Relaxed surfaces of P24Ru18Ca9Ni6K2 (P4mm)

Miller indices refer to the conventional cell with roughly a = 4.0 Å, c = 59.8 Å. A slab's termination, or an adsorbate's site, needn't be the most stable one. Unless it was free, the lattice is the bulk crystal's, which may come from another functional.

A (105) slab (27 Ca, 6 K, 18 Ni, 72 P and 54 Ru atoms), relaxed in r2SCAN with the first 75 atoms held:
177
Lattice="4.0181 0 0 0 63.536 0 0 0 28.5571" pbc="T T F"
P 2.009 22.836 11.935
Ru 2.009 16.746 12.023
P 0 42.201 12.037
Ru 0 48.337 11.964
Ca 2.009 61.084 11.978
P 2.009 11.166 12.281
Ni 2.009 5.049 12.36
P 0 17.828 12.384
P 0 30.493 12.37
Ni 2.009 43.246 12.385
P 2.009 37.128 12.464
P 0 6.094 12.708
P 2.009 25.133 12.701
Ru 2.009 31.554 12.723
Ru 0 38.198 12.821
Ca 2.009 50.746 12.767
Ru 0 63.494 12.781
P 0 20.113 13.146
Ru 0 26.251 13.074
Ca 0 45.381 13.097
Ru 2.009 58.035 13.079
P 2.009 1.075 13.153
P 0 59.079 13.427
P 0 8.378 13.47
Ni 2.009 21.155 13.493
P 2.009 15.042 13.573
Ca 2.009 40.484 13.582
Ru 0 53.159 13.572
K 0 34.557 13.725
Ru 2.009 9.46 13.83
P 2.009 3.367 13.917
Ru 0 16.111 13.929
Ca 2.009 28.606 13.859
Ru 2.009 47.701 13.87
P 2.009 54.225 13.927
Ca 0 23.285 14.203
P 0 48.769 14.226
Ni 0 4.413 14.266
Ni 0 42.611 14.291
P 0 61.791 14.331
Ru 0 30.918 14.629
P 2.009 43.657 14.64
P 2.009 56.334 14.63
Ca 2.009 18.395 14.691
Ru 2.009 37.563 14.726
Ru 2.009 62.859 14.687
K 0 12.467 14.833
Ca 2.009 6.54 14.975
Ru 2.009 25.616 14.98
P 2.009 31.995 14.988
Ru 0 57.4 14.985
P 0 38.646 15.087
P 0 51.48 15.13
P 0 26.695 15.339
Ni 0 20.52 15.399
P 2.009 45.949 15.404
Ca 0 1.643 15.46
Ru 2.009 52.524 15.478
Ru 0 8.825 15.736
P 2.009 21.565 15.747
Ru 2.009 15.476 15.835
P 0 40.93 15.849
Ru 0 47.066 15.776
Ca 2.009 59.814 15.79
P 2.009 9.895 16.093
Ni 2.009 3.778 16.172
P 0 16.558 16.196
P 0 29.223 16.182
Ni 2.009 41.975 16.197
P 2.009 35.857 16.276
P 0 4.823 16.52
P 2.009 23.863 16.513
Ru 2.009 30.283 16.535
Ca 2.009 49.475 16.579
Ru 0 62.224 16.593
P 2.009 48.726 7.775
Ru 0 49.684 8.239
P 0 43.764 8.278
P 0 31.775 8.565
P 2.009 38.484 8.63
P 2.009 26.574 8.881
Ni 2.009 44.393 8.88
Ru 2.009 32.751 8.968
Ca 0 46.693 8.988
Ca 2.009 52.1 8.985
Ru 0 39.36 9.054
P 0 21.591 9.338
Ru 0 27.489 9.326
Ru 2.009 59.56 9.423
Ca 2.009 41.717 9.539
P 0 9.691 9.669
P 2.009 16.395 9.743
K 0 35.851 9.737
P 0 60.58 9.727
Ca 2.009 29.881 9.809
Ni 2.009 22.246 9.897
Ru 0 54.515 9.857
P 2.009 4.8 10.116
Ru 2.009 10.658 10.075
Ca 0 24.536 10.11
Ru 2.009 49.013 10.079
P 2.009 55.56 10.063
Ru 0 17.264 10.17
Ni 0 43.977 10.529
P 0 50.094 10.454
P 0 62.94 10.499
Ca 2.009 19.6 10.64
Ni 0 5.471 10.674
Ru 0 32.18 10.818
P 2.009 57.729 10.763
Ca 2.009 7.758 10.856
K 0 13.756 10.853
Ru 2.009 38.828 10.911
P 2.009 44.966 10.94
Ru 2.009 0.375 10.95
Ru 2.009 26.906 11.184
P 2.009 33.271 11.168
Ru 0 58.775 11.185
P 0 39.923 11.261
P 0 52.829 11.305
Ca 0 2.812 11.393
P 0 27.994 11.53
Ni 0 21.832 11.606
P 2.009 47.252 11.591
Ru 2.009 53.866 11.668
Ru 0 10.072 11.922
Ru 0 36.949 16.634
P 0 18.819 16.855
Ru 0 24.964 16.864
Ru 2.009 56.693 16.889
P 2.009 63.308 16.966
Ni 2.009 19.82 17.249
Ca 0 44.211 17.165
P 0 7.1 17.295
P 0 57.73 17.252
P 2.009 13.745 17.368
Ru 0 51.784 17.372
P 2.009 2.058 17.617
Ru 2.009 8.194 17.646
Ru 2.009 46.649 17.607
Ru 0 14.846 17.732
K 0 33.247 17.703
Ca 2.009 39.264 17.701
P 2.009 52.831 17.794
Ca 2.009 27.329 17.889
Ni 0 41.552 17.883
Ni 0 3.047 18.028
P 0 47.62 18.058
P 0 60.466 18.103
Ca 0 22.068 18.242
Ru 0 29.698 18.388
P 2.009 42.222 18.442
Ru 2.009 36.361 18.481
P 2.009 54.999 18.494
Ru 2.009 61.547 18.478
Ru 2.009 24.439 18.726
Ru 0 56.044 18.7
K 0 11.167 18.815
Ca 2.009 17.135 18.794
P 2.009 30.556 18.836
P 0 49.98 18.83
Ni 0 19.409 18.912
P 0 37.328 18.888
Ca 2.009 5.305 19.019
Ru 2.009 50.999 19.134
P 0 25.354 19.16
Ru 0 7.659 19.502
P 2.009 20.06 19.497
Ca 0 0.33 19.569
Ru 2.009 14.241 19.576
Ca 2.009 58.46 19.571
Ni 2.009 2.629 19.678
P 2.009 8.533 19.928
P 0 15.208 19.989
P 0 3.258 20.28
Ru 0 60.875 20.318
P 2.009 61.834 20.782

A (105) slab (27 Ca, 6 K, 18 Ni, 72 P and 54 Ru atoms), relaxed in r2SCAN with the first 87 atoms held:
177
Lattice="4.0181 0 0 0 63.536 0 0 0 29.9115" pbc="T T F"
P 0 29.236 12.205
Ca 0 4.185 12.326
Ni 0 23.061 12.264
P 2.009 48.49 12.269
Ru 2.009 55.065 12.343
Ru 0 11.366 12.602
P 2.009 24.106 12.613
Ru 0 49.607 12.642
Ru 2.009 18.017 12.701
P 0 43.471 12.714
Ca 2.009 62.355 12.655
Ni 2.009 6.319 13.037
P 2.009 12.436 12.958
P 0 31.764 13.047
P 0 19.099 13.061
P 2.009 38.398 13.141
Ni 2.009 44.517 13.063
P 0 7.365 13.386
P 2.009 26.404 13.379
Ru 2.009 32.824 13.401
Ca 2.009 52.016 13.445
Ru 0 1.229 13.458
Ru 0 39.469 13.498
P 2.009 2.346 13.831
P 0 21.383 13.823
Ru 0 27.521 13.751
Ca 0 46.651 13.774
Ru 2.009 59.306 13.756
P 0 9.648 14.147
P 0 60.35 14.104
Ni 2.009 22.426 14.17
Ru 0 54.43 14.249
P 2.009 16.312 14.25
Ca 2.009 41.755 14.26
K 0 35.828 14.402
Ru 2.009 10.731 14.508
Ca 2.009 29.876 14.536
Ru 2.009 48.972 14.548
P 2.009 4.638 14.595
Ru 0 17.381 14.607
P 2.009 55.496 14.604
Ni 0 5.684 14.943
Ca 0 24.556 14.88
P 0 50.04 14.904
Ni 0 43.881 14.968
P 0 63.061 15.008
Ru 0 32.189 15.307
P 2.009 44.927 15.317
P 2.009 57.605 15.307
Ru 2.009 0.593 15.364
Ca 2.009 19.665 15.368
Ru 2.009 38.834 15.404
K 0 13.738 15.51
Ca 2.009 7.811 15.652
Ru 2.009 26.886 15.657
P 2.009 33.266 15.666
Ru 0 58.67 15.662
P 0 39.916 15.765
P 0 52.75 15.807
P 0 27.965 16.017
Ca 0 2.914 16.138
Ni 0 21.791 16.076
P 2.009 47.219 16.081
Ru 2.009 53.795 16.155
Ru 0 10.095 16.414
P 2.009 22.836 16.425
Ru 2.009 16.746 16.513
P 0 42.201 16.526
Ru 0 48.337 16.453
Ca 2.009 61.084 16.467
Ni 2.009 5.049 16.849
P 2.009 11.166 16.77
P 0 17.828 16.873
P 0 30.493 16.859
Ni 2.009 43.246 16.874
P 2.009 37.128 16.953
P 0 6.094 17.198
P 2.009 25.133 17.19
Ru 2.009 31.554 17.213
Ru 0 38.198 17.31
Ca 2.009 50.746 17.256
Ru 0 63.494 17.27
P 2.009 1.075 17.643
P 0 20.113 17.635
Ru 0 26.251 17.563
Ca 0 45.381 17.586
Ru 2.009 58.035 17.568
Ru 2.009 41.591 7.878
P 0 42.647 8.191
P 0 44.84 8.92
Ru 2.009 19.454 8.983
P 0 20.515 9.283
P 2.009 39.817 9.262
Ni 2.009 45.576 9.557
Ru 0 40.831 9.675
Ru 0 2.651 9.779
Ca 0 47.939 9.836
Ca 2.009 53.207 9.917
P 2.009 3.709 10.048
P 0 22.712 9.987
Ru 2.009 60.784 10.099
P 0 61.755 10.342
P 2.009 17.698 10.389
Ca 2.009 43 10.469
Ru 0 55.728 10.533
Ni 2.009 23.459 10.596
K 0 37.129 10.575
Ru 2.009 50.132 10.731
P 0 51.107 10.692
P 2.009 56.775 10.741
P 2.009 5.931 10.765
Ru 0 18.718 10.788
Ca 2.009 31.213 10.816
Ca 0 25.796 11.033
P 0 0.857 11.152
Ni 0 45.217 11.175
Ni 0 6.71 11.371
Ru 0 33.391 11.509
P 2.009 58.947 11.452
Ru 2.009 1.904 11.562
Ca 2.009 20.891 11.565
P 2.009 34.39 11.577
Ru 2.009 40.111 11.572
P 2.009 46.217 11.595
Ca 2.009 9.075 11.726
K 0 15.059 11.691
Ru 2.009 28.234 11.947
Ru 0 60.012 11.858
P 0 41.188 11.956
P 0 54.045 11.996
P 0 59.056 17.915
P 0 8.376 17.955
Ni 2.009 21.116 18
Ru 0 53.089 18.053
K 0 34.49 18.23
Ca 2.009 40.49 18.185
P 2.009 3.349 18.317
Ru 2.009 9.454 18.339
P 2.009 15.172 18.292
Ca 2.009 28.555 18.348
Ru 2.009 47.661 18.349
Ru 0 16.171 18.4
Ni 0 42.855 18.541
P 2.009 54.154 18.46
Ni 0 4.348 18.737
Ca 0 23.343 18.684
P 0 48.707 18.76
Ru 0 30.768 19.118
P 2.009 43.634 19.147
P 2.009 56.325 19.17
P 0 61.993 19.219
Ru 2.009 62.969 19.18
K 0 12.432 19.331
Ca 2.009 18.391 19.311
Ca 2.009 6.565 19.443
Ru 0 57.372 19.379
Ru 2.009 25.579 19.463
P 2.009 31.785 19.533
Ni 0 20.796 19.645
P 0 51.347 19.57
Ru 2.009 52.317 19.813
P 0 26.648 19.879
P 2.009 45.856 19.864
Ca 2.009 59.893 19.995
Ca 0 1.626 20.076
Ru 0 46.914 20.133
Ru 0 8.733 20.236
P 2.009 21.56 20.255
Ni 2.009 3.989 20.355
P 2.009 9.748 20.649
P 0 28.96 20.635
Ru 2.009 30 20.895
P 0 4.725 20.992
P 2.009 23.783 20.982
Ru 0 24.84 21.246
P 0 6.918 21.72
Ru 2.009 7.974 22.034

A (104) slab (27 Ca, 6 K, 18 Ni, 72 P and 54 Ru atoms), relaxed in r2SCAN with the first 81 atoms held:
177
Lattice="4.0181 0 0 0 62.382 0 0 0 29.4576" pbc="T T F"
Ca 0 26.822 12.012
Ru 0 50.654 12.129
P 0 11.897 12.191
Ru 0 19.644 12.178
P 2.009 4.589 12.322
P 2.009 35.563 12.264
Ru 2.009 13 12.485
Ru 2.009 29.195 12.645
P 0 44.534 12.577
Ru 2.009 60.403 12.65
Ca 2.009 21.97 12.798
Ca 2.009 53.108 12.784
P 2.009 6.924 12.944
P 0 30.294 12.938
Ni 2.009 45.599 12.861
P 0 61.466 12.933
Ni 0 7.989 13.228
K 0 16.063 13.302
P 2.009 39.497 13.313
Ni 0 24.135 13.375
Ca 0 47.773 13.44
Ru 0 55.566 13.439
P 0 32.869 13.625
Ru 0 40.587 13.604
P 0 1.846 13.67
P 2.009 25.199 13.659
P 2.009 56.651 13.729
Ca 2.009 10.155 13.806
Ru 2.009 33.949 13.913
Ru 2.009 2.934 13.96
Ru 2.009 19.126 14.119
Ru 2.009 50.137 14.071
Ca 2.009 42.915 14.224
P 2.009 27.539 14.283
P 2.009 58.8 14.301
Ru 0 12.482 14.426
P 0 20.228 14.413
P 0 51.224 14.361
Ca 0 5.297 14.59
Ru 0 28.677 14.586
Ru 0 59.885 14.591
P 2.009 13.572 14.717
K 0 37.008 14.728
Ni 0 45.081 14.802
P 0 22.555 15.033
P 2.009 46.147 15.086
P 0 53.985 15.097
Ni 2.009 7.471 15.17
Ca 2.009 31.076 15.226
Ca 2.009 62.344 15.246
Ni 2.009 23.617 15.316
Ru 2.009 55.048 15.38
P 0 8.536 15.453
Ru 2.009 40.07 15.545
P 2.009 48.481 15.708
P 2.009 17.52 15.77
P 0 41.172 15.839
Ru 0 2.416 15.901
Ca 0 25.786 15.895
Ru 0 33.431 15.854
Ru 0 49.619 16.012
P 0 10.862 16.074
Ru 0 18.609 16.06
P 2.009 34.528 16.146
P 2.009 3.554 16.204
Ru 2.009 11.964 16.368
Ru 2.009 28.16 16.528
P 0 43.499 16.459
Ru 2.009 59.368 16.532
Ca 2.009 20.935 16.68
Ni 2.009 44.564 16.743
Ca 2.009 52.073 16.666
P 2.009 5.888 16.827
P 0 29.259 16.821
P 0 60.431 16.816
Ni 0 6.954 17.111
K 0 15.027 17.184
P 2.009 38.462 17.195
Ni 0 23.1 17.258
Ca 0 46.738 17.323
Ru 0 54.531 17.322
P 2.009 19.81 7.948
Ru 2.009 42.372 7.865
P 0 43.444 8.115
Ru 0 4.651 8.26
Ru 0 20.74 8.348
P 2.009 5.725 8.472
P 0 45.678 8.709
Ca 2.009 23.115 8.827
Ru 2.009 61.715 8.902
P 0 0.323 9.086
P 2.009 7.986 9.076
Ca 2.009 54.123 9.223
Ni 2.009 46.451 9.301
K 0 17.157 9.396
P 2.009 40.682 9.352
Ca 0 48.829 9.446
Ru 0 56.711 9.634
P 0 2.934 9.735
Ni 0 8.783 9.664
Ru 0 41.719 9.704
Ca 2.009 11.178 9.8
P 2.009 26.224 9.765
P 2.009 57.772 9.767
Ni 0 25.23 9.863
Ru 2.009 4.005 10.082
P 0 52.056 10.109
Ru 2.009 20.191 10.226
Ru 2.009 51.083 10.2
P 2.009 28.531 10.361
Ca 2.009 43.933 10.365
P 2.009 59.963 10.357
Ru 0 13.451 10.563
P 2.009 14.455 10.606
P 0 21.274 10.551
Ca 0 6.279 10.729
Ru 0 61.04 10.705
Ru 0 29.578 10.778
K 0 38.112 10.835
Ni 0 46.189 10.937
P 0 23.553 11.203
P 0 55.132 11.202
Ca 2.009 1.029 11.336
Ni 2.009 8.559 11.293
Ca 2.009 32.148 11.302
P 2.009 47.215 11.297
Ni 2.009 24.615 11.406
Ru 2.009 56.196 11.493
P 0 9.579 11.649
Ru 2.009 41.111 11.642
P 2.009 49.542 11.848
P 2.009 18.546 11.874
Ru 0 3.45 12.019
P 0 42.21 11.961
Ru 0 34.521 12.063
Ru 0 39.503 17.397
P 2.009 24.202 17.491
P 0 31.8 17.475
Ca 2.009 9.166 17.675
P 2.009 55.603 17.651
Ru 2.009 2.011 17.84
Ru 2.009 32.869 17.811
P 0 1.043 17.942
Ru 2.009 18.231 17.934
Ru 2.009 49.052 17.945
P 2.009 26.526 18.201
Ca 2.009 41.87 18.188
Ru 0 11.382 18.318
P 0 19.271 18.306
P 0 50.114 18.293
P 2.009 57.792 18.254
Ni 0 44.268 18.432
Ru 0 58.847 18.388
Ru 0 27.628 18.47
Ca 0 4.269 18.601
K 0 35.887 18.605
P 2.009 12.42 18.654
Ni 2.009 6.668 18.797
Ni 2.009 22.544 18.838
Ca 2.009 61.378 18.847
P 0 21.551 18.945
P 0 52.895 18.939
P 2.009 45.081 18.989
Ca 2.009 29.967 19.124
Ru 2.009 53.859 19.126
P 0 7.451 19.355
P 2.009 47.34 19.568
Ru 0 32.216 19.733
Ca 0 24.689 19.808
Ru 0 48.413 19.772
P 0 9.68 19.927
P 2.009 33.257 20.098
Ru 2.009 10.756 20.167
Ru 2.009 27.193 20.352
P 0 28.218 20.759
P 0 30.51 21.339
Ru 2.009 31.577 21.581

A (104) slab (45 Ca, 10 K, 30 Ni, 120 P and 90 Ru atoms), relaxed in r2SCAN with the first 82 atoms held:
295
Lattice="4.0181 0 0 0 62.382 0 0 0 37.2224" pbc="T T F"
Ru 0 2.416 15.901
Ca 0 25.786 15.895
Ru 0 49.619 16.012
P 0 10.862 16.074
Ru 0 18.609 16.06
P 2.009 34.528 16.146
P 2.009 3.554 16.204
Ru 2.009 11.964 16.368
Ru 2.009 28.16 16.528
P 0 43.499 16.459
Ru 2.009 59.368 16.532
Ca 2.009 20.935 16.68
Ni 2.009 44.564 16.743
Ca 2.009 52.073 16.666
P 2.009 5.888 16.827
P 0 29.259 16.821
P 0 60.431 16.816
Ni 0 6.954 17.111
K 0 15.027 17.184
P 2.009 38.462 17.195
Ni 0 23.1 17.258
Ca 0 46.738 17.323
Ru 0 54.531 17.322
P 2.009 24.164 17.541
P 0 31.834 17.507
Ru 0 39.552 17.486
P 0 0.81 17.552
P 2.009 55.616 17.611
Ca 2.009 9.12 17.688
Ru 2.009 1.898 17.842
Ru 2.009 32.914 17.795
Ru 2.009 18.091 18.001
Ru 2.009 49.101 17.953
Ca 2.009 41.88 18.107
P 2.009 26.504 18.165
P 0 50.189 18.243
P 2.009 57.764 18.184
Ru 0 11.447 18.309
P 0 19.193 18.295
Ca 0 4.262 18.472
Ru 0 27.642 18.469
Ru 0 58.85 18.473
P 2.009 12.537 18.599
K 0 35.973 18.611
Ni 0 44.046 18.684
P 0 21.52 18.916
P 2.009 45.111 18.968
P 0 52.95 18.979
Ni 2.009 6.436 19.052
Ca 2.009 30.041 19.108
Ca 2.009 61.308 19.129
Ni 2.009 22.582 19.199
P 0 7.501 19.336
Ru 2.009 54.013 19.263
Ru 2.009 39.034 19.427
P 2.009 47.446 19.591
P 2.009 16.484 19.652
Ru 0 32.396 19.736
P 0 40.137 19.721
Ru 0 1.381 19.783
Ca 0 24.751 19.777
Ru 0 17.573 19.942
Ru 0 48.584 19.894
P 0 9.827 19.956
P 2.009 33.493 20.029
P 2.009 2.519 20.087
Ru 2.009 10.929 20.25
P 0 42.464 20.342
Ru 2.009 27.125 20.41
Ru 2.009 58.332 20.414
Ca 2.009 51.037 20.549
Ca 2.009 19.9 20.563
Ni 2.009 43.528 20.626
P 2.009 4.853 20.709
P 0 28.224 20.703
P 0 59.396 20.698
Ni 0 5.919 20.993
K 0 13.992 21.067
Ni 0 22.064 21.14
P 2.009 37.426 21.078
Ca 0 45.703 21.205
Ru 0 53.496 21.204
P 2.009 19.864 7.935
Ru 2.009 42.406 7.872
P 0 43.472 8.134
Ru 0 4.681 8.272
Ru 0 20.779 8.355
P 2.009 5.75 8.491
P 0 45.694 8.755
Ca 2.009 23.139 8.852
Ru 2.009 61.691 8.887
P 0 0.3 9.068
P 2.009 7.994 9.121
Ca 2.009 54.125 9.233
P 2.009 40.703 9.34
K 0 17.153 9.35
Ni 2.009 46.45 9.359
Ca 0 48.795 9.444
P 0 2.953 9.726
Ni 0 8.773 9.717
Ru 0 41.735 9.704
Ru 0 56.71 9.655
Ca 2.009 11.134 9.796
P 2.009 26.177 9.809
P 2.009 57.765 9.785
Ni 0 25.201 9.933
P 0 52.015 10.047
Ru 2.009 4.017 10.087
Ru 2.009 20.197 10.219
Ru 2.009 51.043 10.171
P 2.009 28.458 10.328
Ca 2.009 43.935 10.402
P 2.009 59.961 10.362
Ru 0 13.398 10.521
P 2.009 14.399 10.527
P 0 21.278 10.564
Ru 0 29.51 10.72
Ru 0 61.051 10.706
Ca 0 6.276 10.767
K 0 38.095 10.784
Ni 0 46.178 10.989
P 0 55.134 11.229
Ca 2.009 1.043 11.3
Ni 2.009 8.542 11.34
P 0 23.527 11.279
Ca 2.009 32.122 11.288
P 2.009 47.193 11.366
Ni 2.009 24.594 11.464
Ru 2.009 56.202 11.519
Ru 2.009 41.11 11.633
P 0 9.552 11.716
P 2.009 18.531 11.849
P 2.009 49.521 11.839
Ru 0 3.44 12.021
Ru 0 34.442 11.977
P 2.009 35.447 12.03
P 0 42.204 11.967
Ca 0 26.833 12.089
Ru 0 50.627 12.094
P 0 11.88 12.191
Ru 0 19.616 12.156
P 2.009 4.569 12.331
Ru 2.009 12.98 12.435
Ru 2.009 29.154 12.609
P 0 44.517 12.619
Ru 2.009 60.439 12.639
Ca 2.009 53.09 12.729
Ca 2.009 21.929 12.845
P 0 30.244 12.849
P 0 61.503 12.94
P 2.009 6.888 12.981
Ni 2.009 45.575 12.962
K 0 16.018 13.203
Ni 0 7.954 13.325
P 2.009 39.485 13.286
Ni 0 24.102 13.467
Ca 0 47.786 13.501
Ru 0 55.599 13.457
P 0 32.884 13.605
Ru 0 40.568 13.587
P 0 1.829 13.661
P 2.009 25.196 13.706
P 2.009 56.678 13.767
Ca 2.009 10.163 13.853
Ru 2.009 33.984 13.88
Ru 2.009 2.913 13.961
Ru 2.009 19.094 14.101
Ru 2.009 50.147 14.069
Ca 2.009 42.887 14.23
P 2.009 27.541 14.292
P 0 51.228 14.316
P 2.009 58.833 14.291
Ru 0 12.484 14.412
P 0 20.197 14.399
Ca 0 5.275 14.606
Ru 0 28.684 14.58
Ru 0 59.906 14.584
P 2.009 13.567 14.683
K 0 36.981 14.666
Ni 0 45.079 14.815
P 0 22.53 15.06
P 2.009 46.149 15.128
P 0 53.99 15.094
Ni 2.009 7.466 15.174
Ca 2.009 31.084 15.183
Ca 2.009 62.34 15.246
Ni 2.009 23.604 15.326
Ru 2.009 55.051 15.383
P 0 8.533 15.488
Ru 2.009 40.051 15.53
P 2.009 48.49 15.719
P 2.009 17.51 15.77
Ru 0 33.429 15.838
P 0 41.157 15.825
P 2.009 23.15 21.395
P 0 30.818 21.415
Ru 0 38.505 21.372
P 2.009 54.563 21.499
P 0 62.157 21.48
Ca 2.009 8.107 21.57
Ru 2.009 0.855 21.73
Ru 2.009 31.902 21.707
Ru 2.009 48.076 21.834
Ru 2.009 17.04 21.905
Ca 2.009 40.824 21.948
P 2.009 56.713 22.034
P 2.009 25.491 22.052
P 0 49.161 22.135
Ru 0 10.425 22.2
P 0 18.152 22.168
Ca 0 3.211 22.308
Ru 0 57.793 22.342
Ru 0 26.624 22.36
P 2.009 11.506 22.495
Ni 0 43.033 22.499
K 0 34.956 22.583
P 0 20.488 22.762
P 2.009 44.101 22.825
P 0 51.896 22.847
Ni 2.009 5.425 22.866
Ni 2.009 21.578 22.999
Ca 2.009 29.015 22.979
Ca 2.009 60.294 23.068
P 0 6.486 23.188
Ru 2.009 52.957 23.151
Ru 2.009 37.995 23.341
P 2.009 46.422 23.468
Ca 0 23.758 23.613
P 0 39.095 23.595
Ru 0 0.372 23.704
P 2.009 15.523 23.677
Ru 0 31.339 23.659
P 0 8.799 23.83
Ru 0 47.552 23.775
Ru 0 16.597 23.893
P 2.009 1.477 23.961
P 2.009 32.429 23.972
P 0 41.427 24.094
Ru 2.009 9.894 24.16
Ru 2.009 26.118 24.298
Ru 2.009 57.187 24.28
P 2.009 3.802 24.449
Ca 2.009 18.871 24.384
Ni 2.009 42.444 24.464
Ca 2.009 49.96 24.488
P 0 27.218 24.603
P 0 58.255 24.571
Ni 0 4.823 24.817
Ni 0 21.105 24.991
Ca 0 44.714 25.041
K 0 12.928 25.139
Ru 0 52.34 25.083
P 2.009 22.183 25.188
P 2.009 36.565 25.238
P 0 29.691 25.267
Ru 0 37.566 25.254
Ca 2.009 7.069 25.404
P 2.009 53.428 25.429
Ru 2.009 30.76 25.606
Ru 2.009 62.336 25.628
Ru 2.009 46.977 25.711
Ru 2.009 16.266 25.799
P 0 61.368 25.755
P 2.009 24.465 25.945
Ca 2.009 39.834 25.986
P 2.009 55.623 26.012
Ru 0 9.268 26.093
P 0 17.313 26.133
Ni 0 42.21 26.089
P 0 48.04 26.07
Ru 0 56.679 26.145
Ru 0 25.56 26.23
Ca 0 2.202 26.358
K 0 33.833 26.426
Ni 2.009 4.552 26.451
P 2.009 10.298 26.455
Ni 2.009 20.534 26.547
Ca 2.009 59.262 26.57
P 0 19.567 26.685
P 2.009 42.995 26.683
P 0 50.705 26.721
Ca 2.009 27.878 26.923
Ru 2.009 51.695 26.9
P 0 5.31 27.053
P 2.009 45.242 27.309
Ru 0 30.119 27.53
Ru 0 46.313 27.527
Ca 0 22.628 27.562
P 0 7.533 27.666
Ru 2.009 8.6 27.928
P 2.009 31.158 27.894
Ru 2.009 25.102 28.104
P 0 26.113 28.535
P 0 28.413 29.133
Ru 2.009 29.478 29.378

A (103) slab (27 Ca, 6 K, 18 Ni, 72 P and 54 Ru atoms), relaxed in r2SCAN with the first 64 atoms held:
177
Lattice="4.0181 0 0 0 61.4695 0 0 0 27.2794" pbc="T T F"
P 2.009 48.014 11.5
K 0 17.877 11.619
K 0 38.871 11.72
P 2.009 8.734 11.84
P 2.009 29.393 11.873
P 2.009 50.383 11.973
Ni 0 9.815 12.056
Ru 0 30.548 12.104
Ru 2.009 61.299 12.108
Ru 2.009 20.986 12.241
Ru 0 51.537 12.204
P 0 0.909 12.324
Ru 2.009 41.978 12.341
Ca 2.009 12.013 12.495
P 0 22.105 12.465
Ca 2.009 32.982 12.591
P 0 43.097 12.565
Ca 2.009 54.028 12.702
P 0 3.712 12.884
P 0 24.466 12.937
Ru 0 14.375 12.968
P 0 45.458 13.037
Ru 2.009 4.816 13.105
Ru 0 35.372 13.069
P 2.009 15.481 13.189
Ni 2.009 25.544 13.153
Ru 0 56.522 13.201
P 2.009 36.485 13.292
Ni 2.009 46.538 13.253
P 2.009 57.624 13.422
Ca 0 7.214 13.585
Ca 0 27.745 13.593
Ca 0 48.745 13.695
P 2.009 59.804 13.858
Ni 2.009 9.421 14.026
P 2.009 19.487 13.99
Ru 2.009 30.154 14.074
P 2.009 40.477 14.09
Ru 0 60.905 14.078
P 0 10.501 14.242
Ru 0 20.592 14.211
Ru 2.009 51.143 14.174
P 0 31.269 14.298
Ru 0 41.584 14.311
P 0 52.247 14.395
Ca 2.009 1.931 14.577
P 0 12.862 14.714
Ca 2.009 22.953 14.683
P 0 33.882 14.82
Ca 2.009 43.946 14.784
Ru 2.009 13.981 14.938
Ru 2.009 34.978 15.039
P 0 55.049 14.955
Ru 0 4.422 15.075
Ni 0 25.15 15.123
Ni 0 46.144 15.223
Ru 2.009 56.128 15.171
P 2.009 5.576 15.306
P 2.009 26.23 15.339
P 2.009 47.226 15.44
K 0 17.089 15.559
K 0 38.083 15.66
P 2.009 7.946 15.78
P 2.009 28.605 15.813
P 2.009 9.827 7.93
P 2.009 30.296 7.916
K 0 39.632 7.97
P 2.009 51.291 8.013
Ru 0 31.305 8.239
Ru 2.009 0.873 8.289
Ru 0 52.324 8.332
Ni 0 10.508 8.439
Ca 2.009 12.79 8.421
Ru 2.009 21.984 8.377
P 0 1.925 8.462
Ca 2.009 33.811 8.523
Ru 2.009 42.898 8.486
P 0 23.07 8.557
P 0 43.994 8.615
Ca 2.009 54.865 8.81
P 0 4.323 8.918
P 0 25.324 8.984
Ru 0 15.118 9.059
P 2.009 16.117 9.113
P 2.009 37.127 9.13
P 0 46.259 9.061
Ru 2.009 5.356 9.224
Ru 0 36.114 9.157
Ru 0 57.397 9.342
Ca 0 7.91 9.436
Ca 0 28.474 9.365
P 2.009 58.461 9.419
Ni 2.009 26.12 9.528
Ca 0 49.461 9.452
Ni 2.009 47.072 9.587
P 2.009 60.7 9.85
P 2.009 20.411 9.979
Ru 0 0.321 10.138
P 2.009 41.337 10.104
Ni 2.009 10.27 10.161
Ru 2.009 30.956 10.15
Ru 2.009 51.925 10.243
Ru 0 21.461 10.258
P 0 11.316 10.419
P 0 32.079 10.361
Ru 0 42.409 10.355
P 0 53.052 10.464
Ca 2.009 2.708 10.649
P 0 13.652 10.778
Ca 2.009 23.707 10.772
P 0 34.67 10.88
Ca 2.009 44.687 10.868
Ru 2.009 14.763 10.979
P 0 55.909 10.995
Ru 0 5.168 11.123
Ru 2.009 35.779 11.079
Ni 0 26.018 11.165
Ni 0 46.995 11.233
Ru 2.009 56.984 11.224
P 2.009 6.308 11.286
P 2.009 27.045 11.455
Ni 0 8.963 16.047
Ru 0 29.743 16.028
P 2.009 49.651 15.994
Ru 2.009 60.444 16.055
Ru 2.009 20.16 16.202
Ru 0 50.791 16.156
P 0 0.049 16.284
Ru 2.009 41.195 16.3
Ca 2.009 11.27 16.411
P 0 21.265 16.413
Ca 2.009 32.142 16.535
P 0 42.306 16.501
Ca 2.009 53.251 16.631
P 0 2.907 16.815
P 0 23.629 16.754
Ru 0 13.548 16.924
P 0 44.643 16.86
Ru 2.009 4.034 17.036
Ni 2.009 24.674 17.023
Ru 0 34.444 17.019
Ni 2.009 45.689 17.117
Ru 0 55.637 17.141
P 2.009 14.619 17.175
P 2.009 35.499 17.317
P 2.009 56.728 17.429
Ni 2.009 8.886 17.693
Ca 0 6.499 17.83
Ca 0 27.01 17.765
Ca 0 48.049 17.844
Ru 2.009 29.496 17.916
P 2.009 58.967 17.86
Ru 0 60.031 17.937
P 2.009 18.794 18.147
Ru 0 19.805 18.123
Ru 2.009 50.603 18.055
P 0 9.698 18.219
P 2.009 39.84 18.165
Ru 0 40.84 18.22
P 0 30.505 18.266
P 0 51.635 18.362
Ca 2.009 1.093 18.47
P 0 11.961 18.664
Ni 0 24.406 18.742
P 0 32.826 18.708
Ru 2.009 13.058 18.793
Ca 2.009 22.098 18.767
Ni 0 45.451 18.84
P 0 54.034 18.817
Ru 0 3.633 18.947
Ru 2.009 33.91 18.894
Ca 2.009 43.168 18.857
Ru 2.009 55.086 18.99
P 2.009 4.667 19.266
K 0 16.305 19.32
P 2.009 25.068 19.262
P 2.009 46.132 19.349
